Relaxed surfaces of MgZr4N5 (C2/m)

Miller indices refer to the conventional cell with roughly a = 10.7 Å, b = 3.2 Å, c = 7.9 Å, beta = 119.5°. A slab's termination, or an adsorbate's site, needn't be the most stable one. Unless it was free, the lattice is the bulk crystal's, which may come from another functional.

A (31-2) slab (5 Mg, 25 N and 20 Zr atoms), relaxed in r2SCAN:
50
Lattice="7.1897 0 0 0.0001 7.1977 0 0 0 24.1325" pbc="T T F"
N 2.163 0.706 7.458
N 6.442 2.12 7.503
N 3.595 3.6 7.528
N 0.733 5.036 7.52
N 5.029 6.507 7.506
Zr 4.339 1.453 7.599
Zr 1.408 2.861 7.626
Mg 5.727 4.34 7.602
Zr 2.917 5.768 7.619
Zr 7.163 7.15 7.62
N 4.32 1.44 9.733
N 2.912 5.765 9.737
Zr 2.164 0.731 9.804
Zr 6.481 2.161 9.811
N 1.45 2.881 9.781
Zr 3.601 3.61 9.814
N 5.724 4.313 9.812
Zr 0.674 4.998 9.819
Mg 5.038 6.468 9.82
N 7.146 7.161 9.753
Zr 1.465 2.87 12.044
Zr 2.883 5.781 12.033
N 4.996 6.475 12.045
N 2.212 0.735 12.07
Mg 4.31 1.43 12.066
N 6.409 2.125 12.063
N 3.625 3.583 12.088
Zr 5.738 4.277 12.1
N 0.716 5.029 12.066
Zr 7.156 7.188 12.088
Zr 2.14 0.7 14.322
Zr 6.457 2.129 14.329
Mg 3.583 3.59 14.313
Zr 0.757 5.06 14.314
N 2.897 5.745 14.32
Zr 5.02 6.447 14.319
N 4.301 1.42 14.399
N 1.475 2.897 14.38
N 5.709 4.293 14.396
N 7.171 7.177 14.351
Zr 0.023 -0.001 16.507
Zr 4.282 1.407 16.533
Zr 1.458 2.908 16.513
Zr 5.704 4.29 16.514
Mg 2.894 5.718 16.531
N 2.179 0.74 16.629
N 3.592 3.551 16.627
N 0.698 5.022 16.612
N 5.026 6.458 16.604
N 6.457 2.154 16.675

A (31-2) slab with N10Zr8 beyond the crystal's formula (8 Mg, 50 N and 40 Zr atoms), relaxed in r2SCAN:
98
Lattice="7.1977 0 0 -0.0003 14.3794 0 0 0 24.1325" pbc="T T F"
N 1.943 0.661 7.529
N 6.674 2.231 7.49
N 0.715 5.044 7.478
N 5.058 6.472 7.528
N 2.102 7.945 7.512
N 6.526 9.331 7.5
N 3.582 10.773 7.537
N 0.703 12.201 7.494
Zr 7.026 0.115 7.585
Zr 1.564 2.8 7.561
N 3.589 3.767 7.553
Zr 5.776 4.171 7.577
Zr 2.887 5.81 7.63
Zr 7.128 7.21 7.614
Mg 4.34 8.652 7.61
Zr 1.466 10.033 7.606
Zr 5.758 11.436 7.631
Zr 2.853 13.029 7.605
N 5.056 13.474 7.571
N 7.131 0.048 9.708
N 1.477 2.878 9.7
N 5.783 4.249 9.685
N 7.169 7.214 9.733
N 1.433 10.071 9.726
N 5.759 11.466 9.747
N 2.86 12.939 9.75
Zr 2.182 0.726 9.784
Mg 6.452 2.14 9.787
Zr 3.638 3.546 9.784
Zr 0.755 5.012 9.788
N 2.887 5.727 9.769
Zr 4.99 6.511 9.817
Zr 2.179 7.9 9.839
N 4.321 8.657 9.815
Mg 6.472 9.331 9.83
Zr 3.604 10.785 9.82
Zr 0.712 12.225 9.808
Zr 4.959 13.736 9.802
N 4.29 1.457 9.931
N 6.472 2.191 12.049
Zr 5.791 4.297 12.006
Zr 2.885 5.716 12.019
N 6.481 9.382 12.04
Zr 5.774 11.498 12.033
Zr 2.86 12.926 12.024
Zr 7.173 0.043 12.114
N 2.116 0.787 12.062
Zr 4.267 1.462 12.127
Mg 1.43 2.879 12.066
N 3.586 3.567 12.083
N 0.744 4.972 12.07
N 5.043 6.463 12.08
Zr 0 7.212 12.108
N 2.133 7.967 12.068
Zr 4.284 8.64 12.1
Mg 1.43 10.069 12.066
N 3.577 10.755 12.092
N 0.727 12.171 12.064
N 5.014 13.675 12.052
N 5.768 4.301 14.202
Zr 2.105 0.747 14.344
Zr 6.42 2.213 14.349
Mg 3.606 3.619 14.346
Zr 0.678 5.032 14.348
Zr 5.099 6.402 14.33
Zr 2.148 7.913 14.325
Zr 6.454 9.353 14.312
Mg 3.585 10.807 14.303
N 5.737 11.481 14.317
Zr 0.681 12.237 14.294
Zr 5.068 13.627 14.315
N 7.171 0.031 14.363
N 4.275 1.51 14.448
N 1.383 2.88 14.433
N 2.927 5.71 14.424
N 0 7.199 14.383
N 4.299 8.672 14.386
N 1.426 10.067 14.407
N 2.889 12.924 14.4
Zr 3.032 5.644 16.548
Zr 0.007 7.109 16.527
Zr 4.299 8.702 16.501
Zr 1.394 10.105 16.527
Mg 5.718 11.486 16.522
Zr 2.929 12.928 16.518
Zr 7.17 14.328 16.503
Zr 4.282 1.587 16.556
N 6.468 1.991 16.58
Zr 1.296 2.959 16.571
N 3.384 3.528 16.643
N 0.917 5.097 16.604
N 5.002 6.664 16.562
N 2.157 7.937 16.638
N 6.476 9.365 16.596
N 3.532 10.807 16.632
N 0.758 12.193 16.621
N 4.999 13.666 16.605
N 2.145 0.715 16.655

A (31-2) slab with N10Zr8 beyond the crystal's formula (3 Mg, 25 N and 20 Zr atoms), relaxed in r2SCAN:
48
Lattice="7.1897 0 0 0.0001 7.1977 0 0 0 24.1325" pbc="T T F"
N 2.168 0.717 7.511
N 4.984 6.679 7.487
Zr 4.372 1.55 7.563
N 6.506 1.948 7.575
Zr 1.334 2.895 7.604
N 3.418 3.558 7.575
N 0.904 5.086 7.585
Zr 3.019 5.753 7.593
Zr 7.083 7.031 7.586
N 4.305 1.468 9.691
N 1.43 2.87 9.735
N 2.946 5.774 9.704
N 7.152 7.137 9.71
Zr 2.16 0.732 9.791
Zr 6.451 2.181 9.817
Zr 3.643 3.631 9.788
Zr 0.647 4.971 9.801
Mg 5.054 6.448 9.787
N 5.735 4.29 9.93
Zr 1.471 2.872 12.018
Zr 2.89 5.784 12.005
N 5.004 6.477 12.049
N 2.218 0.738 12.066
Mg 4.31 1.43 12.066
N 6.402 2.123 12.067
N 3.617 3.581 12.084
Zr 5.731 4.274 12.128
N 0.716 5.029 12.066
Zr 7.15 7.186 12.114
N 2.886 5.768 14.203
Zr 2.17 0.679 14.315
Zr 6.461 2.128 14.342
Mg 3.567 3.61 14.345
Zr 0.784 5.087 14.332
Zr 4.978 6.427 14.345
N 4.316 1.392 14.441
N 1.469 2.921 14.423
N 5.675 4.284 14.429
N 0.002 7.188 14.398
Zr 1.538 3.026 16.546
Zr 5.602 4.305 16.539
N 0.527 4.972 16.548
Zr 0.097 7.163 16.528
N 2.114 0.913 16.558
Zr 4.248 1.31 16.569
N 6.453 2.143 16.622
N 3.637 3.379 16.646
N 5.203 6.5 16.557

A (31-2) slab with N20Zr16 beyond the crystal's formula (6 Mg, 50 N and 40 Zr atoms), relaxed in r2SCAN:
96
Lattice="7.1977 0 0 -0.0003 14.3794 0 0 0 24.1325" pbc="T T F"
N 6.778 2.292 7.152
Zr 1.615 2.805 7.5
N 3.658 3.793 7.497
Zr 5.861 4.154 7.537
N 0.765 5.074 7.495
N 5.1 6.495 7.495
N 2.138 7.961 7.524
N 6.537 9.358 7.506
N 3.577 10.817 7.544
N 0.705 12.215 7.511
Zr 6.967 0.246 7.621
N 1.92 0.664 7.593
Zr 2.96 5.824 7.596
Zr 7.156 7.226 7.606
Mg 4.366 8.688 7.6
Zr 1.469 10.057 7.61
Zr 2.826 13.047 7.636
N 5.035 13.519 7.621
Zr 5.763 11.485 7.651
N 1.612 2.922 9.59
N 5.811 4.34 9.639
Zr 3.764 3.453 9.704
N 2.927 5.716 9.719
N 0.021 7.197 9.706
N 1.437 10.075 9.719
N 7.111 14.368 9.722
Zr 2.047 0.766 9.833
Zr 0.789 4.97 9.764
Zr 5.02 6.533 9.804
Zr 2.214 7.923 9.843
N 4.348 8.676 9.796
Mg 6.48 9.342 9.828
Zr 3.611 10.784 9.842
N 5.741 11.493 9.762
Zr 0.683 12.218 9.839
N 2.842 12.999 9.757
Zr 4.967 13.809 9.842
N 4.133 1.392 9.973
N 3.651 3.586 11.9
Zr 5.814 4.241 11.982
N 0.794 4.923 12.029
Zr 2.954 5.669 11.988
N 6.497 9.378 12.026
Zr 5.764 11.506 12.041
Zr 7.104 0.09 12.145
N 2.066 0.836 12.104
Mg 1.43 2.879 12.066
N 5.095 6.428 12.058
Zr 0.032 7.204 12.082
N 2.145 7.954 12.052
Zr 4.293 8.632 12.092
Mg 1.43 10.069 12.066
N 3.561 10.76 12.106
N 0.715 12.184 12.08
Zr 2.828 12.934 12.05
N 4.963 13.71 12.074
Zr 4.244 1.517 12.151
N 6.407 2.173 12.233
N 5.925 4.367 14.159
Zr 0.814 4.993 14.3
Zr 5.091 6.329 14.291
Zr 2.177 7.92 14.293
Zr 6.447 9.354 14.291
Mg 3.577 10.796 14.304
N 5.71 11.462 14.337
Zr 0.646 12.215 14.289
Zr 5.038 13.605 14.328
N 7.13 0.042 14.414
Zr 2.071 0.788 14.368
Zr 6.293 2.305 14.429
N 2.947 5.77 14.41
N 0.018 7.139 14.375
N 4.316 8.645 14.37
N 1.423 10.063 14.414
N 2.839 12.941 14.427
N 4.247 1.418 14.494
N 1.248 2.837 14.543
N 0.94 5.094 16.539
Zr 3.091 5.512 16.511
N 5.022 6.619 16.511
Zr 0.034 7.091 16.497
Zr 4.295 8.653 16.482
Zr 1.391 10.081 16.523
Mg 5.691 11.45 16.532
Zr 2.901 12.912 16.527
Zr 7.097 14.314 16.536
N 2.096 0.685 16.638
Zr 4.197 1.605 16.596
N 6.4 1.965 16.636
Zr 1.246 2.954 16.633
N 2.155 7.923 16.622
N 6.481 9.321 16.588
N 3.521 10.78 16.627
N 0.722 12.177 16.608
N 4.958 13.643 16.637
N 3.28 3.466 16.98

A (31-2) slab with N30Zr24 beyond the crystal's formula (4 Mg, 50 N and 40 Zr atoms), relaxed in r2SCAN:
94
Lattice="7.1977 0 0 -0.0003 14.3794 0 0 0 24.1325" pbc="T T F"
N 6.784 2.258 7.118
Zr 1.589 2.844 7.492
N 3.629 3.788 7.514
N 0.767 5.034 7.513
N 5.142 6.29 7.534
N 6.691 9.418 7.504
N 0.713 12.237 7.516
Zr 6.986 0.227 7.6
N 1.926 0.691 7.644
Zr 5.838 4.146 7.556
Zr 2.982 5.867 7.571
Zr 7.073 7.291 7.578
N 1.987 7.892 7.572
Zr 1.554 10.021 7.566
N 3.551 11.009 7.592
Zr 5.769 11.404 7.609
Zr 2.863 13.067 7.626
N 5.065 13.527 7.633
N 1.597 2.925 9.613
Zr 3.751 3.467 9.701
N 5.807 4.332 9.673
Zr 0.775 4.984 9.743
N 2.917 5.744 9.703
N 7.187 7.217 9.71
N 1.473 10.077 9.706
N 5.763 11.459 9.726
N 7.124 14.348 9.736
Zr 2.03 0.805 9.826
Zr 5.015 6.556 9.771
Zr 2.205 7.938 9.797
Mg 6.462 9.328 9.775
Zr 3.654 10.723 9.788
Zr 0.701 12.197 9.802
N 2.847 13.007 9.758
Zr 4.973 13.829 9.815
N 4.314 8.652 9.916
N 4.128 1.388 9.98
N 3.641 3.595 11.907
Zr 5.819 4.235 11.973
N 0.785 4.949 12.032
Zr 2.944 5.663 11.992
N 6.495 9.364 12.049
Zr 5.775 11.488 12.003
Zr 7.114 0.096 12.141
N 2.075 0.809 12.101
Mg 1.43 2.879 12.066
N 5.079 6.443 12.053
Zr 0.018 7.227 12.068
N 2.141 7.941 12.052
Zr 4.283 8.65 12.13
Mg 1.43 10.069 12.066
N 3.562 10.774 12.084
N 0.719 12.197 12.08
Zr 2.842 12.911 12.065
N 4.979 13.695 12.079
Zr 4.239 1.523 12.16
N 6.417 2.164 12.225
N 5.93 4.371 14.152
N 5.744 11.486 14.217
Zr 0.83 4.953 14.307
Zr 5.085 6.309 14.317
Zr 2.159 7.941 14.33
Zr 6.404 9.415 14.345
Zr 0.654 12.2 14.336
N 7.141 0.015 14.429
Zr 2.085 0.775 14.39
Zr 6.306 2.292 14.432
N 2.933 5.79 14.397
N 0.013 7.131 14.374
N 4.295 8.679 14.406
N 1.387 10.061 14.426
Mg 3.595 10.81 14.358
N 2.871 12.921 14.423
Zr 5.043 13.582 14.362
N 4.251 1.427 14.46
N 1.264 2.833 14.52
N 0.935 5.067 16.488
Zr 3.072 5.531 16.533
N 4.993 6.611 16.499
Zr 7.194 7.071 16.506
Zr 4.289 8.734 16.524
N 6.507 9.129 16.54
N 2.093 0.725 16.62
Zr 4.22 1.613 16.577
N 6.428 1.971 16.619
Zr 1.271 2.915 16.641
N 2.147 7.901 16.617
Zr 1.306 10.117 16.566
N 3.366 10.72 16.629
N 0.873 12.246 16.56
Zr 2.984 12.846 16.554
N 4.916 13.848 16.599
Zr 7.075 14.271 16.562
N 3.274 3.5 17.014

A (31-2) slab with N20Zr16 beyond the crystal's formula (1 Mg, 25 N and 20 Zr atoms), relaxed in r2SCAN:
46
Lattice="7.1897 0 0 0.0001 7.1977 0 0 0 24.1325" pbc="T T F"
N 4.911 6.789 7.154
N 2.14 0.763 7.526
Zr 4.33 1.596 7.497
N 3.357 3.621 7.527
N 6.485 1.964 7.629
Zr 1.296 2.952 7.597
N 0.843 5.119 7.588
Zr 3.005 5.849 7.565
Zr 6.964 7.026 7.588
N 4.261 1.607 9.628
N 1.387 2.894 9.729
Zr 3.729 3.775 9.698
N 2.831 5.793 9.691
N 0.042 7.175 9.735
Zr 2.231 0.746 9.753
Zr 6.383 2.058 9.808
Zr 0.547 5.021 9.783
N 5.794 4.149 9.97
N 3.587 3.624 11.908
N 2.217 0.77 12.048
Zr 1.531 2.917 12.033
Zr 2.945 5.813 11.977
Mg 4.31 1.43 12.066
N 6.404 2.09 12.084
N 0.716 5.029 12.066
Zr 7.09 7.141 12.099
Zr 5.676 4.245 12.156
N 5.034 6.434 12.224
N 2.827 5.909 14.163
Zr 2.237 0.802 14.325
Zr 0.884 5.037 14.35
Zr 6.39 2.114 14.379
N 1.389 2.883 14.398
N 5.79 4.265 14.441
Zr 4.892 6.283 14.435
N 0.044 7.164 14.404
N 4.36 1.254 14.505
N 2.136 0.897 16.503
Zr 1.657 3.032 16.545
N 0.588 4.939 16.544
Zr 0.135 7.106 16.536
Zr 4.291 1.264 16.635
N 6.481 2.097 16.607
Zr 5.616 4.209 16.568
N 5.264 6.437 16.605
N 3.71 3.269 16.978

A (31-2) slab with MgN5Zr2 beyond the crystal's formula (10 Mg, 50 N and 38 Zr atoms), relaxed in r2SCAN:
98
Lattice="7.1977 0 0 -0.0003 14.3794 0 0 0 24.1325" pbc="T T F"
N 2.105 0.744 7.544
N 6.524 2.193 7.502
N 0.72 4.971 7.496
N 5.03 6.374 7.546
N 6.251 9.259 7.526
N 5.04 13.695 7.548
Zr 7.105 0.017 7.633
Mg 4.326 1.441 7.603
Zr 1.454 2.815 7.614
N 3.586 3.578 7.557
Zr 5.787 4.278 7.631
Zr 2.849 5.754 7.617
Zr 7.105 7.406 7.571
N 2.09 7.711 7.615
Mg 4.148 8.734 7.578
N 3.778 10.949 7.591
Zr 5.887 11.328 7.6
N 0.662 12.414 7.57
Zr 2.883 12.873 7.594
N 1.434 2.87 9.725
N 5.761 4.277 9.74
N 7.141 7.24 9.694
N 5.798 11.451 9.722
N 2.883 12.912 9.721
N 7.167 0.02 9.755
Zr 2.176 0.692 9.845
N 4.326 1.452 9.811
Mg 6.471 2.145 9.828
Zr 3.631 3.535 9.832
Zr 0.71 5.027 9.826
N 2.867 5.756 9.76
Zr 4.986 6.517 9.826
Zr 2.087 8.025 9.769
N 4.238 8.636 9.814
Mg 6.486 9.36 9.797
Zr 3.555 10.751 9.759
Zr 0.79 12.125 9.792
Zr 4.985 13.692 9.829
N 1.449 10.063 9.931
N 6.487 2.177 12.047
Zr 5.768 4.324 12.016
Zr 2.858 5.718 12.049
Zr 5.785 11.483 12.049
Zr 2.886 12.905 12.01
Zr 0.002 0.041 12.083
N 2.122 0.784 12.061
Zr 4.29 1.434 12.117
Mg 1.43 2.879 12.066
N 3.571 3.582 12.086
N 0.738 4.975 12.072
N 4.989 6.502 12.061
Zr 7.171 7.232 12.122
N 2.154 7.918 12.054
Zr 4.273 8.655 12.083
N 6.415 9.36 12.059
Mg 1.43 10.069 12.066
N 3.643 10.778 12.073
N 0.706 12.22 12.079
N 5.069 13.636 12.071
N 1.411 10.075 14.201
Zr 2.15 0.731 14.307
Zr 6.427 2.224 14.301
Mg 3.587 3.614 14.305
N 5.731 4.307 14.322
Zr 0.684 5.066 14.288
Zr 5.073 6.446 14.304
Zr 2.07 8.013 14.34
Mg 3.571 10.778 14.336
N 5.82 11.502 14.318
Zr 5.072 13.621 14.306
N 7.191 0.003 14.372
N 4.297 1.481 14.392
N 1.426 2.889 14.408
N 2.891 5.738 14.378
N 7.175 7.226 14.411
N 4.26 8.687 14.41
Zr 6.503 9.387 14.374
Zr 0.773 12.113 14.364
N 2.917 12.898 14.439
Zr 0.011 0.004 16.515
Zr 4.271 1.48 16.501
Zr 1.406 2.943 16.518
Mg 5.731 4.317 16.529
Zr 2.953 5.741 16.5
Zr 7.174 7.265 16.538
Zr 4.171 8.81 16.532
N 6.28 9.189 16.542
N 0.77 12.427 16.518
N 2.14 0.788 16.636
N 6.472 2.18 16.575
N 3.534 3.565 16.631
N 0.756 5.015 16.588
N 5.017 6.443 16.584
N 2.198 7.724 16.562
N 3.806 10.879 16.607
Mg 5.909 11.404 16.554
Zr 2.953 12.732 16.562
N 5.027 13.764 16.587

A (31-2) slab with N10Zr6 beyond the crystal's formula (8 Mg, 50 N and 38 Zr atoms), relaxed in r2SCAN:
96
Lattice="7.1897 0 0 0.0003 14.3954 0 0 0 24.1325" pbc="T T F"
Zr 4.384 1.303 7.524
N 5.022 6.641 7.505
N 2.174 7.916 7.519
N 5.188 13.816 7.505
N 2.118 0.897 7.601
N 6.507 1.966 7.585
Zr 1.355 2.911 7.57
N 3.41 3.581 7.572
N 0.914 5.136 7.597
Zr 3.037 5.727 7.596
Zr 7.123 7.078 7.587
Zr 4.348 8.676 7.591
N 6.478 9.242 7.575
Zr 1.403 10.188 7.587
N 3.557 10.647 7.609
Mg 5.538 11.689 7.581
N 0.506 12.116 7.608
Zr 0.061 14.249 7.577
Zr 2.213 0.653 9.739
N 4.332 1.414 9.661
Zr 6.452 2.156 9.745
N 1.434 2.868 9.72
Zr 3.664 3.611 9.717
N 2.947 5.759 9.724
N 7.161 7.169 9.705
N 4.31 8.66 9.731
N 1.428 10.08 9.716
Zr 3.57 10.888 9.748
Mg 4.984 13.645 9.726
N 0.018 14.364 9.743
Zr 0.659 5.005 9.788
Mg 5.06 6.453 9.774
Zr 2.177 7.919 9.815
Zr 6.45 9.377 9.833
N 5.695 11.529 9.838
Zr 0.683 12.208 9.8
N 5.76 4.268 9.88
N 2.853 12.981 9.908
N 3.603 3.565 12.046
N 0.735 5.015 12.047
Zr 2.923 5.769 12.017
Zr 1.461 10.093 12.038
N 2.183 0.733 12.06
Mg 4.31 1.43 12.066
N 6.438 2.127 12.073
Zr 1.476 2.883 12.055
Zr 5.72 4.287 12.057
N 5.013 6.46 12.05
Zr 7.16 7.163 12.095
N 2.224 7.941 12.069
Mg 4.311 8.628 12.066
N 6.397 9.315 12.063
N 3.608 10.796 12.082
Zr 5.698 11.486 12.116
N 0.697 12.241 12.086
Zr 2.901 12.969 12.075
N 5.018 13.691 12.087
Zr 7.145 14.372 12.078
N 5.768 4.274 14.224
Zr 0.748 5.048 14.332
N 2.927 5.727 14.295
Zr 2.171 7.879 14.3
Zr 6.444 9.337 14.318
Zr 0.773 12.25 14.345
N 2.861 12.987 14.252
Zr 2.169 0.704 14.388
Zr 6.407 2.207 14.393
N 1.413 2.892 14.39
Mg 3.637 3.611 14.407
Zr 5.052 6.368 14.385
N 0.004 7.175 14.417
N 4.311 8.596 14.402
N 1.46 10.087 14.428
Mg 3.561 10.803 14.358
N 5.674 11.497 14.409
Zr 4.957 13.645 14.416
N 7.187 14.388 14.412
N 4.289 1.447 14.472
N 2.114 0.894 16.547
N 6.503 1.963 16.531
N 0.926 5.14 16.524
N 5.064 6.609 16.524
Zr 0.028 7.068 16.545
Zr 4.274 8.58 16.541
Zr 1.498 10.178 16.545
Zr 5.584 11.529 16.537
N 0.518 12.119 16.536
Zr 4.237 1.557 16.609
Zr 1.371 3.007 16.555
N 3.433 3.439 16.628
Mg 3.083 5.567 16.552
N 2.144 8.013 16.557
N 6.447 9.339 16.614
N 3.599 10.615 16.628
N 5.211 13.675 16.561
Zr 0.076 14.345 16.562
